Relaxed surfaces of NbS2 (P63/mmc)

Miller indices refer to the conventional cell with roughly a = 3.4 Å, c = 12.6 Å. A slab's termination, or an adsorbate's site, needn't be the most stable one. Unless it was free, the lattice is the bulk crystal's, which may come from another functional.

A (0001) slab (16 Nb and 32 S atoms), relaxed in r2SCAN+rVV10 with the first 24 atoms held:
48
Lattice="3.3366 0 0 0 11.5831 0 0 0 36.1186" pbc="T T F"
S 0 1.933 13.46
S 1.668 4.828 13.471
S 0 7.725 13.46
S 1.668 10.62 13.471
Nb 0 0.019 15.024
Nb 1.668 2.903 15.024
Nb 0 5.811 15.024
Nb 1.668 8.694 15.024
S 0 1.933 16.589
S 1.668 4.828 16.578
S 0 7.725 16.589
S 1.668 10.62 16.578
S 1.668 0.963 19.53
S 0 3.859 19.541
S 1.668 6.754 19.53
S 0 9.65 19.541
Nb 1.668 2.877 21.094
Nb 0 5.785 21.094
Nb 1.668 8.668 21.094
Nb 0 11.576 21.094
S 0 3.859 22.648
S 0 9.65 22.648
S 1.668 0.963 22.659
S 1.668 6.754 22.659
S 1.668 0.962 7.376
S 0 3.858 7.388
S 1.668 6.753 7.376
S 0 9.649 7.388
Nb 1.668 2.875 8.947
Nb 0 5.784 8.946
Nb 1.668 8.667 8.947
Nb 0 11.575 8.946
S 1.668 0.961 10.508
S 0 3.858 10.496
S 1.668 6.753 10.508
S 0 9.65 10.496
S 0 1.934 25.611
S 1.668 4.829 25.622
S 0 7.726 25.611
S 1.668 10.621 25.622
Nb 0 0.02 27.172
Nb 1.668 2.904 27.173
Nb 0 5.812 27.172
Nb 1.668 8.695 27.173
S 0 1.934 28.742
S 1.668 4.83 28.73
S 0 7.726 28.742
S 1.668 10.621 28.73

A (0001) slab with N added as an adsorbate (1 N, 16 Nb and 32 S atoms), relaxed in RPBE with the first 24 atoms held:
49
Lattice="6.6732 0 0 0 11.5831 0 0 0 23.9888" pbc="T T F"
S 0 1.954 5.178
S 3.337 1.954 5.178
S 1.668 4.85 5.184
S 5.005 4.85 5.184
S 0 7.746 5.178
S 3.337 7.746 5.178
S 1.668 10.642 5.184
S 5.005 10.642 5.184
Nb 0 0.03 6.757
Nb 3.337 0.03 6.757
Nb 1.668 2.92 6.757
Nb 5.005 2.92 6.757
Nb 0 5.821 6.757
Nb 3.337 5.821 6.757
Nb 1.668 8.712 6.757
Nb 5.005 8.712 6.757
S 0 1.954 8.336
S 3.337 1.954 8.336
S 1.668 4.85 8.331
S 5.005 4.85 8.331
S 0 7.746 8.336
S 3.337 7.746 8.336
S 1.668 10.642 8.331
S 5.005 10.642 8.331
S 5.005 6.92 12.986
S 1.668 6.956 13.105
S 0.001 9.805 13.128
S 3.335 9.805 13.128
S 5.005 1.032 13.223
S 3.35 3.905 13.157
S 6.659 3.905 13.157
S 1.668 1.165 13.258
Nb 3.5 5.881 14.649
Nb 6.51 5.881 14.649
Nb 1.668 8.795 14.666
Nb 5.005 8.787 14.657
Nb 0.047 0.073 14.775
Nb 3.29 0.073 14.775
Nb 5.005 2.979 14.765
Nb 1.668 3.105 14.891
N 1.668 5.354 15.153
S 5.005 0.999 16.323
S 1.668 6.695 16.305
S 5.005 6.892 16.283
S 0 9.687 16.281
S 3.337 9.687 16.281
S 1.668 1.106 16.378
S 3.496 3.902 16.43
S 6.513 3.902 16.43

A (0001) slab with N added as an adsorbate (1 N, 16 Nb and 32 S atoms, net moment 0.4 μB), relaxed in RPBE with the first 24 atoms held:
49
Lattice="6.6732 0 0 0 11.5831 0 0 0 23.9888" pbc="T T F"
S 0 1.954 5.178
S 3.337 1.954 5.178
S 1.668 4.85 5.184
S 5.005 4.85 5.184
S 0 7.746 5.178
S 3.337 7.746 5.178
S 1.668 10.642 5.184
S 5.005 10.642 5.184
Nb 0 0.03 6.757
Nb 3.337 0.03 6.757
Nb 1.668 2.92 6.757
Nb 5.005 2.92 6.757
Nb 0 5.821 6.757
Nb 3.337 5.821 6.757
Nb 1.668 8.712 6.757
Nb 5.005 8.712 6.757
S 0 1.954 8.336
S 3.337 1.954 8.336
S 1.668 4.85 8.331
S 5.005 4.85 8.331
S 0 7.746 8.336
S 3.337 7.746 8.336
S 1.668 10.642 8.331
S 5.005 10.642 8.331
S 5.002 1.134 13.083
S 1.65 1.169 13.12
S 3.289 4.06 13.148
S 6.626 4.065 13.123
S 3.308 9.837 13.123
S 6.651 9.854 13.132
S 1.653 6.953 13.162
S 4.934 6.952 13.169
Nb 3.345 0.202 14.68
Nb 6.658 0.224 14.701
Nb 4.973 3.002 14.675
Nb 1.619 3.074 14.686
Nb 3.248 5.957 14.748
Nb 6.64 5.979 14.714
Nb 1.632 8.941 14.724
Nb 4.977 8.916 14.711
S 5.003 1.128 16.279
S 6.476 4.114 16.257
S 1.612 6.974 16.299
S 4.94 6.973 16.278
S 3.315 9.868 16.287
S 6.65 9.876 16.295
S 1.77 1.15 16.4
S 3.33 3.883 16.423
N 1.855 2.919 16.817

A (10-11) slab (32 Nb and 64 S atoms), relaxed in r2SCAN+rVV10:
96
Lattice="13.3678 0 0 1.6656 12.4793 0 0 0 25.7808" pbc="T T F"
S 3.36 7.237 6.666
S 6.716 7.243 6.668
S 10.044 7.237 6.665
S 13.4 7.243 6.668
S 1.701 0.809 7.667
S 5.043 0.807 7.668
S 8.385 0.809 7.667
S 11.727 0.807 7.668
Nb 1.696 6.822 8.242
Nb 5.038 6.83 8.214
Nb 8.381 6.823 8.241
Nb 11.722 6.829 8.213
Nb 3.371 0.355 9.352
Nb 6.714 0.355 9.353
Nb 10.055 0.355 9.352
Nb 13.398 0.355 9.352
S 1.696 4.845 9.441
S 8.38 4.845 9.441
S 5.038 4.852 9.436
S 11.722 4.851 9.436
S 3.366 11.065 9.956
S 6.708 11.065 9.96
S 10.05 11.065 9.956
S 13.392 11.065 9.96
S 1.696 7.976 10.238
S 5.038 7.973 10.23
S 8.38 7.976 10.237
S 11.722 7.973 10.229
S 1.701 1.597 10.74
S 5.042 1.597 10.742
S 8.385 1.597 10.74
S 11.726 1.597 10.742
Nb 3.373 6.162 10.846
Nb 6.703 6.162 10.846
Nb 10.057 6.162 10.846
Nb 13.386 6.162 10.846
S 3.367 4.185 12.282
S 6.709 4.184 12.281
S 10.051 4.185 12.282
S 13.392 4.184 12.281
Nb 3.365 12.08 12.277
Nb 6.708 12.081 12.273
Nb 10.049 12.08 12.277
Nb 13.393 12.081 12.273
S 1.695 10.335 12.739
S 5.036 10.335 12.738
S 8.378 10.335 12.739
S 11.72 10.335 12.738
S 3.367 7.256 13.043
S 6.709 7.256 13.042
S 10.051 7.256 13.043
S 13.392 7.256 13.042
S 3.371 0.927 13.499
S 6.713 0.927 13.5
S 10.055 0.927 13.499
S 13.397 0.928 13.5
Nb 1.694 5.51 13.507
Nb 5.039 5.511 13.504
Nb 8.379 5.51 13.507
Nb 11.722 5.511 13.504
Nb 1.701 11.429 14.935
Nb 5.03 11.429 14.935
Nb 8.384 11.428 14.935
Nb 11.714 11.428 14.934
S 1.695 3.515 15.039
S 5.037 3.515 15.041
S 8.379 3.515 15.039
S 11.721 3.515 15.041
S 6.707 9.614 15.543
S 13.391 9.614 15.543
S 3.366 9.618 15.552
S 10.049 9.617 15.551
S 1.695 6.526 15.821
S 5.037 6.525 15.824
S 8.379 6.526 15.821
S 11.721 6.525 15.824
S 1.7 0.26 16.345
S 5.042 0.266 16.34
S 8.383 0.26 16.345
S 11.726 0.266 16.339
Nb 3.366 4.757 16.429
Nb 6.707 4.757 16.428
Nb 10.05 4.757 16.428
Nb 13.391 4.757 16.428
Nb 6.707 10.768 17.539
Nb 13.391 10.768 17.539
Nb 3.365 10.761 17.567
Nb 10.049 10.761 17.567
S 1.695 4.304 18.113
S 5.037 4.303 18.114
S 8.378 4.304 18.113
S 11.721 4.303 18.114
S 1.687 10.348 19.113
S 8.371 10.347 19.113
S 5.043 10.354 19.115
S 11.727 10.353 19.115
